Relaxed structures: P4/mbm Mo3B2(100) on F-43m BAs(100)

5 cells of Mo3B2(100) on 8 of BAs(100), with [01-1] along [011]; the film is strained by +0.6% and −3.8% in the plane and +1.1% along its normal. The learned potential PET-MAD placed the film on the substrate, for up to three pairs of terminations. DFT then relaxed up to 6 Å on each side of the interface, with the rest of the substrate held and the rest of the film rigid, and the same atoms of each slab alone.

The interface (80 As, 120 B and 60 Mo atoms), relaxed in r2SCAN+rVV10:
260
Lattice="6.7606 0 0 0 13.5212 0 0 0 50.4" pbc="T T F"
B 3.373 3.38 7.311
B 3.373 10.141 7.311
B 3.384 0 7.539
B 3.384 6.761 7.539
As 0.004 2.063 8.21
As 0.002 4.701 8.212
As 0.004 8.824 8.21
As 0.002 11.462 8.212
As 3.384 1.738 8.392
As 3.382 5.024 8.392
As 3.384 8.499 8.392
As 3.382 11.785 8.392
B 1.58 1.749 9.545
B 5.19 1.747 9.547
B 1.578 5.013 9.547
B 5.188 5.011 9.549
B 1.58 8.509 9.545
B 5.19 8.507 9.547
B 1.578 11.774 9.547
B 5.188 11.772 9.549
As 1.65 0.001 10.678
As 5.112 0 10.679
As 1.65 6.762 10.678
As 5.112 6.76 10.679
As 1.713 3.381 10.786
As 5.05 3.379 10.787
As 1.713 10.142 10.786
As 5.05 10.14 10.787
B 0 0 11.917
B 3.38 0 11.87
B 0.001 3.38 11.942
B 0 6.761 11.917
B 3.38 6.76 11.87
B 0.001 10.141 11.942
B 3.381 3.38 11.964
B 3.381 10.14 11.964
As 0 1.69 13.113
As 3.38 1.69 13.113
As 0 5.07 13.113
As 3.38 5.07 13.113
As 0 8.451 13.113
As 3.38 8.451 13.113
As 0 11.831 13.113
As 3.38 11.831 13.113
B 1.69 1.69 14.308
B 5.07 1.69 14.308
B 1.69 5.07 14.308
B 5.07 5.07 14.308
B 1.69 8.451 14.308
B 5.07 8.451 14.308
B 1.69 11.831 14.308
B 5.07 11.831 14.308
As 1.69 0 15.503
As 5.07 0 15.503
As 1.69 3.38 15.503
As 5.07 3.38 15.503
As 1.69 6.761 15.503
As 5.07 6.761 15.503
As 1.69 10.141 15.503
As 5.07 10.141 15.503
B 0 0 16.699
B 3.38 0 16.699
B 0 3.38 16.699
B 3.38 3.38 16.699
B 0 6.761 16.699
B 3.38 6.761 16.699
B 0 10.141 16.699
B 3.38 10.141 16.699
As 0 1.69 17.894
As 3.38 1.69 17.894
As 0 5.07 17.894
As 3.38 5.07 17.894
As 0 8.451 17.894
As 3.38 8.451 17.894
As 0 11.831 17.894
As 3.38 11.831 17.894
B 1.69 1.69 19.089
B 5.07 1.69 19.089
B 1.69 5.07 19.089
B 5.07 5.07 19.089
B 1.69 8.451 19.089
B 5.07 8.451 19.089
B 1.69 11.831 19.089
B 5.07 11.831 19.089
As 1.69 0 20.284
As 5.07 0 20.284
As 1.69 3.38 20.284
As 5.07 3.38 20.284
As 1.69 6.761 20.284
As 5.07 6.761 20.284
As 1.69 10.141 20.284
As 5.07 10.141 20.284
B 0 0 21.479
B 3.38 0 21.479
B 0 3.38 21.479
B 3.38 3.38 21.479
B 0 6.761 21.479
B 3.38 6.761 21.479
B 0 10.141 21.479
B 3.38 10.141 21.479
As 0 1.69 22.674
As 3.38 1.69 22.674
As 0 5.07 22.674
As 3.38 5.07 22.674
As 0 8.451 22.674
As 3.38 8.451 22.674
As 0 11.831 22.674
As 3.38 11.831 22.674
B 1.69 1.69 23.869
B 5.07 1.69 23.869
B 1.69 5.07 23.869
B 5.07 5.07 23.869
B 1.69 8.451 23.869
B 5.07 8.451 23.869
B 1.69 11.831 23.869
B 5.07 11.831 23.869
As 1.69 0 25.064
As 5.07 0 25.064
As 1.69 3.38 25.064
As 5.07 3.38 25.064
As 1.69 6.761 25.064
As 5.07 6.761 25.064
As 1.69 10.141 25.064
As 5.07 10.141 25.064
B 0.012 0.004 26.198
B 0.01 3.409 26.248
B 0.016 6.761 26.209
B 0.013 10.12 26.235
B 3.362 0.002 26.295
B 3.363 3.364 26.275
B 3.364 6.759 26.294
B 3.375 10.138 26.289
As 0.007 1.687 27.365
As 0.004 5.137 27.438
As 0.046 8.398 27.411
As 0.001 11.84 27.352
As 3.333 1.694 27.519
As 3.34 5.042 27.484
As 3.404 8.451 27.52
As 3.375 11.828 27.504
B 5.114 1.667 28.539
B 5.05 5.15 28.597
B 5.168 8.423 28.629
B 1.624 11.842 28.635
B 5.135 11.859 28.601
B 1.587 1.7 28.732
B 1.651 5.027 28.737
B 1.685 8.418 28.703
As 5.358 3.407 29.589
As 5.478 10.151 29.679
As 5.284 0.027 29.794
As 1.32 10.143 29.815
As 1.239 13.496 29.811
As 5.111 6.786 29.903
As 1.152 3.372 29.968
As 1.742 6.68 30.036
B 3.541 7.158 31.24
B 4.808 10.067 31.507
Mo 6.691 5.855 31.814
B 1.599 13.249 31.805
Mo 3.926 0.323 31.914
B 3.098 2.418 31.888
Mo 1.368 8.44 31.892
Mo 2.699 11.147 31.904
Mo 5.256 2.943 31.978
B 1.963 1.282 32.597
B 4.616 6.612 32.613
B 5.982 9.403 32.632
B 3.333 3.932 32.667
B 0.625 12.106 32.683
Mo 1.113 3.434 32.791
Mo 6.471 0.723 33.003
Mo 2.393 6.109 32.954
Mo 3.695 8.803 32.967
Mo 5.074 11.556 33.096
Mo 6.46 7.431 33.831
Mo 1.071 10.17 33.834
Mo 5.127 4.713 33.878
Mo 2.463 12.851 33.99
Mo 3.785 2.041 34.064
B 6.043 2.63 34.235
B 0.576 5.298 34.192
B 1.906 8.008 34.231
B 3.286 10.743 34.262
B 4.644 13.479 34.27
Mo 1.323 1.613 34.935
Mo 2.651 4.298 34.923
Mo 4.019 6.966 34.921
Mo 5.389 9.694 34.933
Mo 0.004 12.431 34.977
B 6.115 5.957 35.624
B 0.707 8.652 35.618
B 3.416 0.529 35.714
B 4.775 3.264 35.686
B 2.072 11.341 35.659
Mo 5.654 1.114 36.01
Mo 0.225 3.832 35.978
Mo 1.563 6.523 35.987
Mo 2.933 9.216 35.978
Mo 4.304 11.922 36.02
Mo 4.277 5.195 36.938
Mo 5.624 7.888 36.94
Mo 0.226 10.585 36.939
Mo 2.931 2.485 36.962
Mo 1.572 13.296 36.954
B 0.713 1.894 37.298
B 2.063 4.6 37.294
B 3.41 7.298 37.292
B 4.772 9.996 37.3
B 6.122 12.708 37.309
Mo 4.032 0.232 37.995
Mo 5.385 2.936 37.995
Mo 6.737 5.64 37.995
Mo 1.328 8.345 37.995
Mo 2.68 11.049 37.995
B 1.946 1.274 38.684
B 3.298 3.978 38.684
B 4.651 6.682 38.684
B 6.003 9.386 38.684
B 0.594 12.091 38.684
Mo 6.463 0.706 39.019
Mo 1.055 3.41 39.019
Mo 2.407 6.114 39.019
Mo 3.759 8.819 39.019
Mo 5.111 11.523 39.019
Mo 3.816 2.03 39.951
Mo 5.168 4.734 39.951
Mo 6.521 7.439 39.951
Mo 1.112 10.143 39.951
Mo 2.464 12.847 39.951
B 6.028 2.612 40.421
B 0.62 5.316 40.421
B 1.972 8.021 40.421
B 3.324 10.725 40.421
B 4.676 13.429 40.421
Mo 1.35 1.568 40.986
Mo 2.702 4.272 40.986
Mo 4.054 6.977 40.986
Mo 5.406 9.681 40.986
Mo 6.759 12.385 40.986
B 3.427 0.532 41.731
B 4.779 3.236 41.731
B 6.131 5.941 41.731
B 0.723 8.645 41.731
B 2.075 11.349 41.731
Mo 5.637 1.12 42.168
Mo 0.229 3.824 42.168
Mo 1.581 6.528 42.168
Mo 2.933 9.232 42.168
Mo 4.285 11.937 42.168
Mo 2.893 2.486 42.866
Mo 4.245 5.19 42.866
Mo 5.597 7.894 42.866
Mo 0.189 10.599 42.866
Mo 1.541 13.303 42.866
B 0.786 1.852 43.159
B 2.138 4.557 43.159
B 3.49 7.261 43.159
B 4.842 9.965 43.159
B 6.194 12.669 43.159

The strained slab of P4/mbm Mo3B2(100) alone (40 B and 60 Mo atoms), relaxed in r2SCAN+rVV10:
100
Lattice="6.7606 0 0 0 13.5212 0 0 0 25.6" pbc="T T F"
Mo 3.94 0.287 7.181
Mo 5.292 2.991 7.181
Mo 6.644 5.695 7.181
Mo 1.236 8.399 7.181
Mo 2.588 11.104 7.181
B 1.992 1.257 7.924
B 3.345 3.961 7.924
B 4.697 6.665 7.924
B 6.049 9.37 7.924
B 0.64 12.074 7.924
Mo 6.481 0.704 8.229
Mo 1.072 3.408 8.229
Mo 2.425 6.112 8.229
Mo 3.777 8.816 8.229
Mo 5.129 11.521 8.229
Mo 3.806 2.039 9.102
Mo 5.158 4.743 9.102
Mo 6.51 7.447 9.102
Mo 1.102 10.151 9.102
Mo 2.454 12.856 9.102
B 6.03 2.618 9.441
B 0.621 5.323 9.441
B 1.973 8.027 9.441
B 3.326 10.731 9.441
B 4.678 13.435 9.441
Mo 1.343 1.584 10.159
Mo 2.695 4.288 10.159
Mo 4.047 6.992 10.159
Mo 5.399 9.697 10.159
Mo 6.751 12.401 10.159
B 3.427 0.542 10.873
B 4.779 3.246 10.873
B 6.131 5.95 10.873
B 0.723 8.655 10.873
B 2.075 11.359 10.873
Mo 5.642 1.123 11.205
Mo 0.234 3.828 11.206
Mo 1.586 6.532 11.206
Mo 2.938 9.236 11.205
Mo 4.29 11.94 11.206
Mo 2.941 2.476 12.17
Mo 4.293 5.181 12.171
Mo 5.645 7.885 12.17
Mo 0.237 10.589 12.17
Mo 1.589 13.293 12.171
B 0.722 1.894 12.518
B 2.074 4.598 12.518
B 3.426 7.303 12.518
B 4.778 10.007 12.518
B 6.13 12.711 12.518
Mo 4.043 0.233 13.211
Mo 5.395 2.937 13.211
Mo 6.747 5.641 13.211
Mo 1.339 8.346 13.211
Mo 2.691 11.05 13.211
B 1.957 1.275 13.9
B 3.309 3.979 13.9
B 4.661 6.683 13.9
B 6.013 9.388 13.9
B 0.605 12.092 13.9
Mo 6.474 0.707 14.235
Mo 1.065 3.411 14.235
Mo 2.418 6.115 14.235
Mo 3.77 8.82 14.235
Mo 5.122 11.524 14.235
Mo 3.827 2.031 15.167
Mo 5.179 4.735 15.167
Mo 6.531 7.44 15.167
Mo 1.123 10.144 15.167
Mo 2.475 12.848 15.167
B 6.039 2.613 15.637
B 0.63 5.317 15.637
B 1.982 8.022 15.637
B 3.334 10.726 15.637
B 4.687 13.43 15.637
Mo 1.361 1.569 16.202
Mo 2.713 4.274 16.202
Mo 4.065 6.978 16.202
Mo 5.417 9.682 16.202
Mo 0.009 12.386 16.202
B 3.437 0.533 16.947
B 4.789 3.237 16.947
B 6.141 5.942 16.947
B 0.733 8.646 16.947
B 2.085 11.35 16.947
Mo 5.648 1.121 17.384
Mo 0.239 3.825 17.384
Mo 1.591 6.529 17.384
Mo 2.943 9.234 17.384
Mo 4.296 11.938 17.384
Mo 2.903 2.487 18.082
Mo 4.255 5.191 18.082
Mo 5.608 7.896 18.082
Mo 0.199 10.6 18.082
Mo 1.551 13.304 18.082
B 0.796 1.854 18.375
B 2.148 4.558 18.375
B 3.501 7.262 18.375
B 4.853 9.966 18.375
B 6.205 12.671 18.375

The interface (80 As, 120 B and 60 Mo atoms), relaxed in r2SCAN+rVV10:
260
Lattice="6.7606 0 0 0 13.5212 0 0 0 50.4" pbc="T T F"
As 3.379 2.132 7.145
As 3.378 4.646 7.145
As 3.379 8.893 7.145
As 3.378 11.406 7.145
B 2.387 1.757 8.882
B 4.371 1.76 8.885
B 2.39 5.006 8.889
B 4.367 5.01 8.89
B 2.387 8.517 8.882
B 4.371 8.52 8.885
B 2.39 11.767 8.889
B 4.367 11.771 8.89
As 1.796 0.002 9.766
As 4.967 0.004 9.763
As 1.796 6.762 9.766
As 4.967 6.765 9.763
As 1.741 3.38 9.901
As 5.02 3.385 9.9
As 1.741 10.141 9.901
As 5.02 10.146 9.9
B 0 0.001 10.909
B 0 6.762 10.909
B 0 3.382 11.021
B 0 10.142 11.021
B 3.382 0.001 11.14
B 3.382 6.762 11.14
B 3.381 3.38 11.203
B 3.381 10.141 11.203
As 0.001 1.676 12.206
As 0.001 5.089 12.206
As 0.001 8.436 12.206
As 0.001 11.85 12.206
As 3.381 1.679 12.311
As 3.381 5.083 12.311
As 3.381 8.44 12.311
As 3.381 11.843 12.311
B 1.69 1.69 13.449
B 5.07 1.69 13.449
B 1.69 5.07 13.449
B 5.07 5.07 13.449
B 1.69 8.451 13.449
B 5.07 8.451 13.449
B 1.69 11.831 13.449
B 5.07 11.831 13.449
As 1.69 0 14.644
As 5.07 0 14.644
As 1.69 3.38 14.644
As 5.07 3.38 14.644
As 1.69 6.761 14.644
As 5.07 6.761 14.644
As 1.69 10.141 14.644
As 5.07 10.141 14.644
B 0 0 15.839
B 3.38 0 15.839
B 0 3.38 15.839
B 3.38 3.38 15.839
B 0 6.761 15.839
B 3.38 6.761 15.839
B 0 10.141 15.839
B 3.38 10.141 15.839
As 0 1.69 17.034
As 3.38 1.69 17.034
As 0 5.07 17.034
As 3.38 5.07 17.034
As 0 8.451 17.034
As 3.38 8.451 17.034
As 0 11.831 17.034
As 3.38 11.831 17.034
B 1.69 1.69 18.23
B 5.07 1.69 18.23
B 1.69 5.07 18.23
B 5.07 5.07 18.23
B 1.69 8.451 18.23
B 5.07 8.451 18.23
B 1.69 11.831 18.23
B 5.07 11.831 18.23
As 1.69 0 19.425
As 5.07 0 19.425
As 1.69 3.38 19.425
As 5.07 3.38 19.425
As 1.69 6.761 19.425
As 5.07 6.761 19.425
As 1.69 10.141 19.425
As 5.07 10.141 19.425
B 0 0 20.62
B 3.38 0 20.62
B 0 3.38 20.62
B 3.38 3.38 20.62
B 0 6.761 20.62
B 3.38 6.761 20.62
B 0 10.141 20.62
B 3.38 10.141 20.62
As 0 1.69 21.815
As 3.38 1.69 21.815
As 0 5.07 21.815
As 3.38 5.07 21.815
As 0 8.451 21.815
As 3.38 8.451 21.815
As 0 11.831 21.815
As 3.38 11.831 21.815
B 1.69 1.69 23.01
B 5.07 1.69 23.01
B 1.69 5.07 23.01
B 5.07 5.07 23.01
B 1.69 8.451 23.01
B 5.07 8.451 23.01
B 1.69 11.831 23.01
B 5.07 11.831 23.01
As 1.69 0 24.205
As 5.07 0 24.205
As 1.69 3.38 24.205
As 5.07 3.38 24.205
As 1.69 6.761 24.205
As 5.07 6.761 24.205
As 1.69 10.141 24.205
As 5.07 10.141 24.205
B 0 0 25.4
B 3.38 0 25.4
B 0 3.38 25.4
B 3.38 3.38 25.4
B 0 6.761 25.4
B 3.38 6.761 25.4
B 0 10.141 25.4
B 3.38 10.141 25.4
As 0 5.063 26.544
As 0.021 8.457 26.549
As 3.343 1.678 26.624
As 6.735 1.671 26.61
As 3.379 5.068 26.587
As 3.421 8.459 26.607
As 6.757 11.847 26.597
As 3.385 11.852 26.647
B 1.653 5.057 27.733
B 5.105 5.059 27.734
B 1.682 8.448 27.725
B 5.033 1.649 27.807
B 1.637 1.687 27.84
B 5.164 8.499 27.792
B 5.119 11.824 27.848
B 1.644 11.867 27.815
As 5.121 3.353 28.925
As 1.631 6.739 28.887
As 5.161 6.762 28.898
As 1.716 10.122 28.902
As 1.626 3.43 28.988
As 1.462 0.047 29.138
As 5.3 10.164 29.086
As 4.988 13.49 29.109
B 3.391 6.757 29.898
B 3.491 10.049 29.939
B 3.417 3.465 30
B 3.177 13.286 30.127
B 6.719 3.42 30.25
B 6.753 6.655 30.271
B 6.52 0.354 30.608
B 6.469 8.235 31
As 3.49 8.403 31.032
As 3.614 5.185 31.108
Mo 0.446 10.18 31.185
As 2.881 11.438 31.291
As 3.108 1.966 31.403
Mo 5.706 2.246 31.992
Mo 0.095 4.888 31.95
Mo 1.355 7.415 31.952
Mo 4.357 13.347 31.98
B 6.27 8.628 32.725
B 4.915 5.771 32.805
B 2.259 0.47 32.939
B 3.624 3.204 33.034
B 0.756 11.331 32.983
Mo 0.002 13.483 33.039
Mo 1.363 2.607 33.211
Mo 5.321 10.755 33.165
Mo 2.595 5.297 33.335
Mo 4.024 8.007 33.361
Mo 2.726 12.038 33.947
Mo 1.32 9.363 34.014
Mo 5.423 3.922 34.142
Mo 6.71 6.634 34.099
Mo 4.084 1.233 34.181
B 6.294 1.799 34.407
B 2.145 7.25 34.436
B 4.958 12.641 34.369
B 0.82 4.516 34.463
B 3.534 9.95 34.451
Mo 1.589 0.743 35.126
Mo 4.271 6.181 35.142
Mo 5.67 8.938 35.092
Mo 0.231 11.626 35.12
Mo 2.928 3.453 35.193
B 0.981 7.869 35.799
B 2.32 10.565 35.788
B 3.659 13.229 35.806
B 5.03 2.444 35.892
B 6.383 5.149 35.851
Mo 5.89 0.304 36.188
Mo 0.492 3.006 36.215
Mo 1.831 5.734 36.228
Mo 3.19 8.431 36.212
Mo 4.532 11.129 36.194
Mo 5.891 7.095 37.13
Mo 0.49 9.797 37.134
Mo 1.832 12.49 37.142
Mo 3.178 1.668 37.171
Mo 4.529 4.384 37.162
B 0.963 1.083 37.49
B 2.31 3.793 37.515
B 3.669 6.505 37.5
B 5.031 9.212 37.49
B 6.377 11.907 37.491
Mo 5.631 2.14 38.191
Mo 0.222 4.844 38.191
Mo 1.574 7.548 38.191
Mo 2.926 10.253 38.191
Mo 4.278 12.957 38.191
B 2.192 0.478 38.88
B 3.545 3.182 38.88
B 4.897 5.886 38.88
B 6.249 8.59 38.88
B 0.84 11.295 38.88
Mo 1.301 2.614 39.215
Mo 2.653 5.318 39.215
Mo 4.005 8.023 39.215
Mo 5.357 10.727 39.215
Mo 6.71 13.431 39.215
Mo 4.062 1.234 40.147
Mo 5.415 3.938 40.147
Mo 0.006 6.642 40.147
Mo 1.358 9.347 40.147
Mo 2.71 12.051 40.147
B 6.274 1.816 40.617
B 0.866 4.52 40.617
B 2.218 7.225 40.617
B 3.57 9.929 40.617
B 4.922 12.633 40.617
Mo 1.596 0.772 41.182
Mo 2.948 3.477 41.182
Mo 4.3 6.181 41.182
Mo 5.652 8.885 41.182
Mo 0.244 11.589 41.182
B 5.025 2.44 41.927
B 6.377 5.145 41.927
B 0.969 7.849 41.927
B 2.321 10.553 41.927
B 3.673 13.257 41.927
Mo 5.883 0.324 42.364
Mo 0.475 3.028 42.364
Mo 1.827 5.732 42.364
Mo 3.179 8.436 42.364
Mo 4.531 11.141 42.364
Mo 3.139 1.69 43.062
Mo 4.491 4.394 43.062
Mo 5.843 7.098 43.062
Mo 0.435 9.803 43.062
Mo 1.787 12.507 43.062
B 1.032 1.056 43.355
B 2.384 3.761 43.355
B 3.736 6.465 43.355
B 5.088 9.169 43.355
B 6.44 11.873 43.355

The interface (80 As, 120 B and 60 Mo atoms), relaxed in r2SCAN+rVV10:
260
Lattice="6.7606 0 0 0 13.5212 0 0 0 50.4" pbc="T T F"
As 3.379 2.132 7.148
As 3.378 4.646 7.149
As 3.379 8.893 7.148
As 3.378 11.406 7.149
B 2.387 1.757 8.886
B 4.371 1.76 8.889
B 2.39 5.006 8.892
B 4.367 5.01 8.894
B 2.387 8.517 8.886
B 4.371 8.52 8.889
B 2.39 11.767 8.892
B 4.367 11.771 8.894
As 1.796 0.002 9.769
As 4.967 0.004 9.767
As 1.796 6.762 9.769
As 4.967 6.765 9.767
As 1.741 3.38 9.905
As 5.02 3.385 9.903
As 1.741 10.141 9.905
As 5.02 10.146 9.903
B 0 0.001 10.912
B 0 6.762 10.912
B 0 3.382 11.024
B 0 10.142 11.024
B 3.382 0.001 11.144
B 3.382 6.762 11.144
B 3.381 3.38 11.206
B 3.381 10.141 11.206
As 0.001 1.676 12.209
As 0.001 5.089 12.209
As 0.001 8.436 12.209
As 0.001 11.85 12.209
As 3.381 1.679 12.314
As 3.381 5.083 12.315
As 3.381 8.44 12.314
As 3.381 11.843 12.315
B 1.69 1.69 13.452
B 5.07 1.69 13.452
B 1.69 5.07 13.452
B 5.07 5.07 13.452
B 1.69 8.451 13.452
B 5.07 8.451 13.452
B 1.69 11.831 13.452
B 5.07 11.831 13.452
As 1.69 0 14.648
As 5.07 0 14.648
As 1.69 3.38 14.648
As 5.07 3.38 14.648
As 1.69 6.761 14.648
As 5.07 6.761 14.648
As 1.69 10.141 14.648
As 5.07 10.141 14.648
B 0 0 15.843
B 3.38 0 15.843
B 0 3.38 15.843
B 3.38 3.38 15.843
B 0 6.761 15.843
B 3.38 6.761 15.843
B 0 10.141 15.843
B 3.38 10.141 15.843
As 0 1.69 17.038
As 3.38 1.69 17.038
As 0 5.07 17.038
As 3.38 5.07 17.038
As 0 8.451 17.038
As 3.38 8.451 17.038
As 0 11.831 17.038
As 3.38 11.831 17.038
B 1.69 1.69 18.233
B 5.07 1.69 18.233
B 1.69 5.07 18.233
B 5.07 5.07 18.233
B 1.69 8.451 18.233
B 5.07 8.451 18.233
B 1.69 11.831 18.233
B 5.07 11.831 18.233
As 1.69 0 19.428
As 5.07 0 19.428
As 1.69 3.38 19.428
As 5.07 3.38 19.428
As 1.69 6.761 19.428
As 5.07 6.761 19.428
As 1.69 10.141 19.428
As 5.07 10.141 19.428
B 0 0 20.623
B 3.38 0 20.623
B 0 3.38 20.623
B 3.38 3.38 20.623
B 0 6.761 20.623
B 3.38 6.761 20.623
B 0 10.141 20.623
B 3.38 10.141 20.623
As 0 1.69 21.818
As 3.38 1.69 21.818
As 0 5.07 21.818
As 3.38 5.07 21.818
As 0 8.451 21.818
As 3.38 8.451 21.818
As 0 11.831 21.818
As 3.38 11.831 21.818
B 1.69 1.69 23.013
B 5.07 1.69 23.013
B 1.69 5.07 23.013
B 5.07 5.07 23.013
B 1.69 8.451 23.013
B 5.07 8.451 23.013
B 1.69 11.831 23.013
B 5.07 11.831 23.013
As 1.69 0 24.208
As 5.07 0 24.208
As 1.69 3.38 24.208
As 5.07 3.38 24.208
As 1.69 6.761 24.208
As 5.07 6.761 24.208
As 1.69 10.141 24.208
As 5.07 10.141 24.208
B 0 0 25.404
B 3.38 0 25.404
B 0 3.38 25.404
B 3.38 3.38 25.404
B 0 6.761 25.404
B 3.38 6.761 25.404
B 0 10.141 25.404
B 3.38 10.141 25.404
As 0.019 11.828 26.543
As 3.401 11.829 26.542
As 6.742 1.693 26.589
As 6.757 5.074 26.603
As 3.388 8.45 26.624
As 6.738 8.447 26.562
As 3.374 1.681 26.669
As 3.364 5.084 26.657
B 1.632 8.471 27.732
B 1.724 11.82 27.681
B 5.09 11.789 27.687
B 1.601 1.676 27.823
B 5.104 5.117 27.821
B 5.118 8.459 27.832
B 5.128 1.676 27.858
B 1.628 5.068 27.867
As 1.65 10.165 28.874
As 1.611 13.447 28.938
As 5.131 3.464 29.045
As 1.519 6.86 28.983
As 5.173 10.192 28.965
As 5.177 13.355 28.99
As 1.585 3.327 29.125
As 5.096 6.787 29.098
B 3.405 10.134 29.92
B 3.285 6.833 30.047
B 3.336 13.406 29.97
B 3.405 3.295 30.122
B 0.078 10.648 30.201
B 0.091 12.563 30.186
B 6.657 3.572 30.559
B 6.7 7.059 30.57
As 4.144 1.51 30.925
As 2.501 5.247 31.097
As 3.185 8.535 31.121
As 3.122 11.75 31.07
Mo 6.42 8.932 32.162
Mo 5.075 6.121 32.28
Mo 0.794 11.569 32.258
Mo 2.27 0.66 32.416
Mo 3.673 3.434 32.481
B 0.122 0.075 32.749
B 1.571 2.761 32.806
Mo 0.807 6.491 32.781
B 4.312 8.218 32.789
B 5.509 10.909 32.8
Mo 6.356 3.774 32.891
B 2.974 5.497 32.979
Mo 4.904 1.094 33.255
Mo 2.105 9.178 33.276
Mo 3.482 11.905 33.419
B 5.547 7.563 33.911
B 0.046 10.284 33.993
B 2.75 2.162 34.064
B 4.216 4.894 34.062
B 1.37 12.985 34.057
Mo 0.48 1.61 34.43
Mo 4.603 9.706 34.419
Mo 1.831 4.317 34.467
Mo 3.237 7.035 34.457
Mo 5.896 12.42 34.45
Mo 4.643 2.95 35.245
Mo 6.051 5.641 35.163
Mo 0.591 8.313 35.216
Mo 3.248 0.243 35.289
Mo 1.877 11.046 35.278
B 5.451 0.826 35.69
B 0.045 3.534 35.682
B 1.434 6.234 35.698
B 2.757 8.949 35.689
B 4.104 11.639 35.725
Mo 4.894 7.856 36.344
Mo 2.175 2.485 36.373
Mo 3.554 5.184 36.367
Mo 6.21 10.561 36.37
Mo 0.799 13.296 36.39
B 4.254 1.446 37.02
B 5.617 4.154 36.994
B 0.202 6.824 36.994
B 1.538 9.522 37.02
B 2.89 12.247 37.042
Mo 6.479 2.019 37.425
Mo 1.074 4.717 37.438
Mo 2.429 7.417 37.433
Mo 3.775 10.111 37.429
Mo 5.129 12.823 37.437
Mo 2.416 0.661 38.348
Mo 3.768 3.366 38.348
Mo 5.12 6.07 38.348
Mo 6.472 8.774 38.348
Mo 1.064 11.478 38.348
B 0.194 0.082 38.732
B 1.546 2.786 38.732
B 2.899 5.49 38.732
B 4.251 8.195 38.732
B 5.603 10.899 38.732
Mo 4.868 1.125 39.366
Mo 6.22 3.829 39.366
Mo 0.812 6.533 39.366
Mo 2.164 9.237 39.366
Mo 3.516 11.942 39.366
B 2.762 2.179 40.075
B 4.114 4.883 40.075
B 5.466 7.587 40.075
B 0.058 10.292 40.075
B 1.41 12.996 40.075
Mo 0.583 1.579 40.5
Mo 1.935 4.283 40.5
Mo 3.287 6.987 40.5
Mo 4.639 9.692 40.5
Mo 5.991 12.396 40.5
Mo 3.218 0.262 41.317
Mo 4.571 2.966 41.317
Mo 5.923 5.67 41.317
Mo 0.514 8.374 41.317
Mo 1.866 11.079 41.317
B 5.479 0.819 41.679
B 0.07 3.523 41.679
B 1.423 6.228 41.679
B 2.775 8.932 41.679
B 4.127 11.636 41.679
Mo 2.171 2.471 42.527
Mo 3.523 5.176 42.527
Mo 4.875 7.88 42.527
Mo 6.227 10.584 42.527
Mo 0.819 13.288 42.527
B 4.303 1.408 42.928
B 5.655 4.113 42.928
B 0.247 6.817 42.928
B 1.599 9.521 42.928
B 2.951 12.225 42.928
Mo 6.376 2.061 43.284
Mo 0.968 4.766 43.284
Mo 2.32 7.47 43.284
Mo 3.672 10.174 43.284
Mo 5.024 12.878 43.284

The strained slab of P4/mbm Mo3B2(100) alone (40 B and 60 Mo atoms), relaxed in r2SCAN+rVV10:
100
Lattice="6.7606 0 0 0 13.5212 0 0 0 24" pbc="T T F"
Mo 2.346 0.678 6.603
Mo 3.699 3.382 6.603
Mo 5.051 6.086 6.603
Mo 6.403 8.791 6.603
Mo 0.994 11.495 6.603
B 0.234 0.046 6.936
B 1.586 2.75 6.936
B 2.938 5.454 6.936
B 4.29 8.159 6.936
B 5.642 10.863 6.936
Mo 4.888 1.098 7.314
Mo 6.24 3.802 7.314
Mo 0.832 6.507 7.314
Mo 2.184 9.211 7.314
Mo 3.536 11.915 7.314
B 2.754 2.165 8.197
B 4.106 4.869 8.197
B 5.458 7.573 8.197
B 0.049 10.277 8.197
B 1.401 12.982 8.197
Mo 0.471 1.616 8.575
Mo 1.823 4.32 8.575
Mo 3.175 7.025 8.575
Mo 4.527 9.729 8.575
Mo 5.879 12.433 8.575
Mo 3.273 0.215 9.365
Mo 4.626 2.919 9.365
Mo 5.978 5.623 9.365
Mo 0.569 8.327 9.365
Mo 1.921 11.032 9.365
B 5.454 0.816 9.813
B 0.046 3.52 9.813
B 1.398 6.224 9.813
B 2.75 8.928 9.813
B 4.102 11.633 9.813
Mo 2.16 2.466 10.489
Mo 3.512 5.17 10.489
Mo 4.865 7.874 10.489
Mo 6.217 10.578 10.489
Mo 0.808 13.283 10.489
B 4.239 1.423 11.138
B 5.592 4.127 11.138
B 0.183 6.832 11.138
B 1.535 9.536 11.138
B 2.887 12.24 11.138
Mo 6.463 2.003 11.559
Mo 1.054 4.708 11.559
Mo 2.406 7.412 11.559
Mo 3.759 10.116 11.559
Mo 5.111 12.82 11.559
Mo 2.403 0.653 12.468
Mo 3.755 3.357 12.468
Mo 5.107 6.061 12.468
Mo 6.459 8.765 12.468
Mo 1.051 11.47 12.468
B 0.181 0.073 12.851
B 1.534 2.777 12.851
B 2.886 5.482 12.851
B 4.238 8.186 12.851
B 5.59 10.89 12.851
Mo 4.855 1.116 13.485
Mo 6.207 3.82 13.485
Mo 0.799 6.524 13.485
Mo 2.151 9.229 13.485
Mo 3.503 11.933 13.485
B 2.749 2.17 14.195
B 4.101 4.874 14.195
B 5.453 7.579 14.195
B 0.045 10.283 14.195
B 1.397 12.987 14.195
Mo 0.57 1.57 14.619
Mo 1.922 4.274 14.619
Mo 3.274 6.978 14.619
Mo 4.626 9.683 14.619
Mo 5.978 12.387 14.619
Mo 3.205 0.253 15.437
Mo 4.558 2.957 15.437
Mo 5.91 5.662 15.437
Mo 0.501 8.366 15.437
Mo 1.853 11.07 15.437
B 5.466 0.81 15.798
B 0.057 3.515 15.798
B 1.41 6.219 15.798
B 2.762 8.923 15.798
B 4.114 11.627 15.798
Mo 2.158 2.463 16.646
Mo 3.51 5.167 16.646
Mo 4.862 7.871 16.646
Mo 6.214 10.575 16.646
Mo 0.805 13.28 16.646
B 4.29 1.4 17.047
B 5.642 4.104 17.047
B 0.234 6.808 17.047
B 1.586 9.512 17.047
B 2.938 12.217 17.047
Mo 6.363 2.053 17.403
Mo 0.955 4.757 17.403
Mo 2.307 7.461 17.403
Mo 3.659 10.165 17.403
Mo 5.011 12.87 17.403
